Relaxed structures: Fm-3m LiH(100) on I4/mmm Ba2ZrO4(001)

9 cells of LiH(100) on 4 of Ba2ZrO4(001), with [01-1] along [010]; the film is strained by −1.2% and −1.2% in the plane and +0.7% along its normal. The learned potential PET-MAD placed the film on the substrate, for up to three pairs of terminations. DFT then relaxed up to 6 Å on each side of the interface, with the rest of the substrate held and the rest of the film rigid, and the same atoms of each slab alone.

The interface (24 Ba, 81 H, 81 Li, 48 O and 12 Zr atoms), relaxed in r2SCAN+rVV10:
246
Lattice="8.3632 0 0 0 8.3632 0 0 0 50.4" pbc="T T F"
O 4.17 0.004 7.112
O 8.352 0.004 7.112
O 4.17 4.186 7.112
O 8.352 4.186 7.112
Ba 2.094 2.093 7.23
Ba 6.276 2.093 7.23
Ba 2.094 6.275 7.23
Ba 6.276 6.275 7.23
Zr 4.179 0.002 9.176
Zr 8.36 0.002 9.176
O 4.175 2.093 9.182
O 8.357 2.093 9.182
O 2.086 4.179 9.18
Zr 4.179 4.184 9.176
O 6.268 4.179 9.18
Zr 8.36 4.184 9.176
O 4.175 6.275 9.182
O 8.357 6.275 9.182
O 2.086 8.36 9.18
O 6.268 8.36 9.18
Ba 2.088 2.091 11.185
Ba 6.269 2.091 11.185
Ba 2.088 6.273 11.185
Ba 6.269 6.273 11.185
O 4.176 0.008 11.327
O 8.358 0.008 11.327
O 4.176 4.19 11.327
O 8.358 4.19 11.327
O 2.091 2.091 13.79
O 6.272 2.091 13.79
O 2.091 6.272 13.79
O 6.272 6.272 13.79
Ba 0 0 13.926
Ba 4.182 0 13.926
Ba 0 4.182 13.926
Ba 4.182 4.182 13.926
O 2.091 0 15.908
O 6.272 0 15.908
O 0 2.091 15.908
Zr 2.091 2.091 15.908
O 4.182 2.091 15.908
Zr 6.272 2.091 15.908
O 2.091 4.182 15.908
O 6.272 4.182 15.908
O 0 6.272 15.908
Zr 2.091 6.272 15.908
O 4.182 6.272 15.908
Zr 6.272 6.272 15.908
Ba 0 0 17.891
Ba 4.182 0 17.891
Ba 0 4.182 17.891
Ba 4.182 4.182 17.891
O 2.091 2.091 18.027
O 6.272 2.091 18.027
O 2.091 6.272 18.027
O 6.272 6.272 18.027
O 4.238 4.233 20.502
O 8.323 4.228 20.502
O 4.25 8.301 20.502
O 8.311 8.306 20.502
Ba 2.092 2.093 20.623
Ba 6.279 2.087 20.633
Ba 2.096 6.267 20.633
Ba 6.277 6.27 20.635
O 4.202 2.086 22.521
O 8.356 2.086 22.524
O 2.098 4.193 22.528
O 2.098 8.344 22.518
Zr 0.001 4.183 22.63
Zr 4.193 4.183 22.627
Zr 0.002 8.355 22.627
Zr 4.192 8.355 22.625
O 6.28 4.192 22.718
O 4.206 6.268 22.724
O 8.354 6.268 22.722
O 6.279 8.344 22.728
Ba 2.099 2.087 24.404
Ba 6.28 2.089 24.6
Ba 2.096 6.273 24.6
O 0.126 0.103 24.711
O 4.076 0.103 24.71
O 0.117 4.063 24.712
O 4.087 4.064 24.711
Ba 6.27 6.273 24.691
Li 0.465 0.442 26.607
Li 3.746 0.441 26.606
Li 0.463 3.724 26.607
Li 3.749 3.726 26.606
H 2.109 2.08 26.972
H 5.008 2.081 27.105
H 7.573 2.081 27.102
H 2.111 4.981 27.102
H 2.111 7.545 27.107
H 4.993 4.96 27.378
H 7.597 4.959 27.388
H 4.993 7.563 27.372
H 7.596 7.564 27.382
Li 6.291 0.639 27.561
Li 6.292 3.522 27.563
Li 0.671 6.262 27.565
Li 3.554 6.262 27.561
Li 6.296 6.261 27.751
Li 2.112 2.081 28.944
Li 4.808 2.08 29.329
Li 7.78 2.08 29.33
Li 2.113 4.777 29.331
Li 2.113 7.748 29.328
H 0.724 0.691 29.356
H 3.503 0.69 29.355
H 6.294 0.699 29.366
H 0.724 3.469 29.357
H 3.503 3.47 29.356
H 6.294 3.461 29.367
Li 4.854 4.822 29.438
Li 7.735 4.821 29.437
H 0.733 6.262 29.368
H 3.496 6.262 29.366
Li 4.854 7.702 29.438
Li 7.735 7.703 29.437
H 6.295 6.262 29.484
Li 0.753 0.719 31.346
Li 3.475 0.718 31.346
H 4.902 2.08 31.345
H 7.689 2.08 31.345
Li 0.753 3.441 31.346
Li 3.476 3.442 31.346
H 2.115 4.868 31.345
H 2.115 7.655 31.345
Li 6.295 0.704 31.372
H 2.115 2.08 31.425
Li 6.296 3.456 31.372
H 4.897 4.862 31.365
H 7.696 4.862 31.365
Li 0.738 6.262 31.372
Li 3.49 6.261 31.373
Li 6.296 6.261 31.386
H 4.896 7.661 31.365
H 7.696 7.661 31.365
H 0.722 0.686 33.361
H 3.509 0.686 33.361
H 6.297 0.686 33.361
Li 2.116 2.08 33.361
Li 4.903 2.08 33.361
Li 7.691 2.08 33.361
H 0.722 3.474 33.361
H 3.509 3.474 33.361
H 6.297 3.474 33.361
Li 2.116 4.867 33.361
Li 4.903 4.867 33.361
Li 7.691 4.867 33.361
H 0.722 6.261 33.361
H 3.509 6.261 33.361
H 6.297 6.261 33.361
Li 2.116 7.655 33.361
Li 4.903 7.655 33.361
Li 7.691 7.655 33.361
Li 0.722 0.686 35.37
Li 3.509 0.686 35.37
Li 6.297 0.686 35.37
H 2.116 2.08 35.37
H 4.903 2.08 35.37
H 7.691 2.08 35.37
Li 0.722 3.474 35.37
Li 3.509 3.474 35.37
Li 6.297 3.474 35.37
H 2.116 4.867 35.37
H 4.903 4.867 35.37
H 7.691 4.867 35.37
Li 0.722 6.261 35.37
Li 3.509 6.261 35.37
Li 6.297 6.261 35.37
H 2.116 7.655 35.37
H 4.903 7.655 35.37
H 7.691 7.655 35.37
H 0.722 0.686 37.378
H 3.509 0.686 37.378
H 6.297 0.686 37.378
Li 2.116 2.08 37.378
Li 4.903 2.08 37.378
Li 7.691 2.08 37.378
H 0.722 3.474 37.378
H 3.509 3.474 37.378
H 6.297 3.474 37.378
Li 2.116 4.867 37.378
Li 4.903 4.867 37.378
Li 7.691 4.867 37.378
H 0.722 6.261 37.378
H 3.509 6.261 37.378
H 6.297 6.261 37.378
Li 2.116 7.655 37.378
Li 4.903 7.655 37.378
Li 7.691 7.655 37.378
Li 0.722 0.686 39.387
Li 3.509 0.686 39.387
Li 6.297 0.686 39.387
H 2.116 2.08 39.387
H 4.903 2.08 39.387
H 7.691 2.08 39.387
Li 0.722 3.474 39.387
Li 3.509 3.474 39.387
Li 6.297 3.474 39.387
H 2.116 4.867 39.387
H 4.903 4.867 39.387
H 7.691 4.867 39.387
Li 0.722 6.261 39.387
Li 3.509 6.261 39.387
Li 6.297 6.261 39.387
H 2.116 7.655 39.387
H 4.903 7.655 39.387
H 7.691 7.655 39.387
H 0.723 0.686 41.374
H 3.511 0.686 41.374
H 6.298 0.686 41.374
Li 2.113 2.08 41.377
Li 4.901 2.08 41.377
Li 7.689 2.08 41.377
H 0.723 3.474 41.374
H 3.511 3.474 41.374
H 6.298 3.474 41.374
Li 2.113 4.868 41.377
Li 4.901 4.868 41.377
Li 7.689 4.868 41.377
H 0.723 6.262 41.374
H 3.511 6.262 41.374
H 6.298 6.262 41.374
Li 2.113 7.655 41.377
Li 4.901 7.655 41.377
Li 7.689 7.655 41.377
Li 0.721 0.684 43.305
Li 3.509 0.684 43.305
Li 6.296 0.684 43.305
Li 0.721 3.472 43.305
Li 3.509 3.472 43.305
Li 6.296 3.472 43.305
Li 0.721 6.26 43.305
Li 3.509 6.26 43.305
Li 6.296 6.26 43.305
H 2.116 2.08 43.367
H 4.904 2.08 43.367
H 7.691 2.08 43.367
H 2.116 4.868 43.367
H 4.904 4.868 43.367
H 7.691 4.868 43.367
H 2.116 7.656 43.367
H 4.904 7.656 43.367
H 7.691 7.656 43.367

The strained slab of Fm-3m LiH(100) alone (81 H and 81 Li atoms), relaxed in r2SCAN+rVV10:
162
Lattice="8.3632 0 0 0 8.3632 0 0 0 30.24" pbc="T T F"
H 2.12 2.078 7.115
H 4.907 2.078 7.115
H 7.696 2.078 7.115
H 2.12 4.866 7.114
H 4.908 4.866 7.116
H 7.696 4.866 7.116
H 2.12 7.654 7.115
H 4.908 7.654 7.116
H 7.696 7.654 7.116
Li 0.727 0.684 7.163
Li 3.514 0.684 7.162
Li 6.302 0.684 7.163
Li 0.727 3.472 7.163
Li 3.514 3.472 7.163
Li 6.302 3.472 7.163
Li 0.727 6.26 7.163
Li 3.514 6.26 7.164
Li 6.302 6.26 7.163
H 0.727 0.684 9.117
H 3.514 0.685 9.117
H 6.302 0.684 9.117
Li 2.12 2.079 9.112
Li 4.908 2.079 9.112
Li 7.696 2.079 9.112
H 0.727 3.472 9.117
H 3.514 3.472 9.117
H 6.302 3.473 9.117
Li 2.12 4.866 9.112
Li 4.908 4.866 9.112
Li 7.696 4.866 9.112
H 0.727 6.26 9.117
H 3.515 6.26 9.117
H 6.302 6.26 9.117
Li 2.12 7.654 9.112
Li 4.908 7.654 9.112
Li 7.696 7.654 9.112
Li 0.726 0.684 11.108
Li 3.514 0.684 11.108
Li 6.302 0.684 11.108
H 2.121 2.078 11.11
H 4.909 2.078 11.11
H 7.696 2.078 11.11
Li 0.727 3.472 11.108
Li 3.514 3.472 11.108
Li 6.302 3.472 11.108
H 2.121 4.866 11.11
H 4.909 4.866 11.11
H 7.696 4.866 11.11
Li 0.726 6.26 11.108
Li 3.514 6.26 11.108
Li 6.302 6.26 11.108
H 2.121 7.654 11.11
H 4.909 7.654 11.11
H 7.697 7.654 11.11
H 0.727 0.684 13.098
H 3.515 0.684 13.098
H 6.303 0.684 13.098
Li 2.121 2.078 13.098
Li 4.909 2.078 13.098
Li 7.697 2.078 13.098
H 0.727 3.472 13.098
H 3.515 3.472 13.098
H 6.303 3.472 13.098
Li 2.121 4.866 13.098
Li 4.909 4.866 13.098
Li 7.697 4.866 13.098
H 0.727 6.26 13.098
H 3.515 6.26 13.098
H 6.303 6.26 13.098
Li 2.121 7.654 13.098
Li 4.909 7.654 13.098
Li 7.697 7.654 13.098
Li 0.727 0.684 15.106
Li 3.515 0.684 15.106
Li 6.303 0.684 15.106
H 2.121 2.078 15.106
H 4.909 2.078 15.106
H 7.697 2.078 15.106
Li 0.727 3.472 15.106
Li 3.515 3.472 15.106
Li 6.303 3.472 15.106
H 2.121 4.866 15.106
H 4.909 4.866 15.106
H 7.697 4.866 15.106
Li 0.727 6.26 15.106
Li 3.515 6.26 15.106
Li 6.303 6.26 15.106
H 2.121 7.654 15.106
H 4.909 7.654 15.106
H 7.697 7.654 15.106
H 0.727 0.684 17.115
H 3.515 0.684 17.115
H 6.303 0.684 17.115
Li 2.121 2.078 17.115
Li 4.909 2.078 17.115
Li 7.697 2.078 17.115
H 0.727 3.472 17.115
H 3.515 3.472 17.115
H 6.303 3.472 17.115
Li 2.121 4.866 17.115
Li 4.909 4.866 17.115
Li 7.697 4.866 17.115
H 0.727 6.26 17.115
H 3.515 6.26 17.115
H 6.303 6.26 17.115
Li 2.121 7.654 17.115
Li 4.909 7.654 17.115
Li 7.697 7.654 17.115
Li 0.727 0.684 19.123
Li 3.515 0.684 19.123
Li 6.303 0.684 19.123
H 2.121 2.078 19.123
H 4.909 2.078 19.123
H 7.697 2.078 19.123
Li 0.727 3.472 19.123
Li 3.515 3.472 19.123
Li 6.303 3.472 19.123
H 2.121 4.866 19.123
H 4.909 4.866 19.123
H 7.697 4.866 19.123
Li 0.727 6.26 19.123
Li 3.515 6.26 19.123
Li 6.303 6.26 19.123
H 2.121 7.654 19.123
H 4.909 7.654 19.123
H 7.697 7.654 19.123
H 0.729 0.685 21.11
H 3.516 0.685 21.11
H 6.304 0.685 21.11
Li 2.119 2.079 21.113
Li 4.907 2.079 21.113
Li 7.695 2.079 21.113
H 0.729 3.473 21.11
H 3.516 3.473 21.11
H 6.304 3.473 21.11
Li 2.119 4.866 21.113
Li 4.907 4.866 21.113
Li 7.695 4.866 21.113
H 0.729 6.261 21.11
H 3.516 6.261 21.11
H 6.304 6.261 21.11
Li 2.119 7.654 21.113
Li 4.907 7.654 21.113
Li 7.695 7.654 21.113
Li 0.727 0.683 23.041
Li 3.514 0.683 23.041
Li 6.302 0.683 23.041
Li 0.727 3.471 23.041
Li 3.514 3.471 23.041
Li 6.302 3.471 23.041
Li 0.727 6.259 23.041
Li 3.514 6.259 23.041
Li 6.302 6.259 23.041
H 2.122 2.079 23.103
H 4.909 2.079 23.103
H 7.697 2.079 23.103
H 2.122 4.867 23.103
H 4.909 4.867 23.103
H 7.697 4.867 23.103
H 2.122 7.655 23.103
H 4.909 7.655 23.103
H 7.697 7.655 23.103
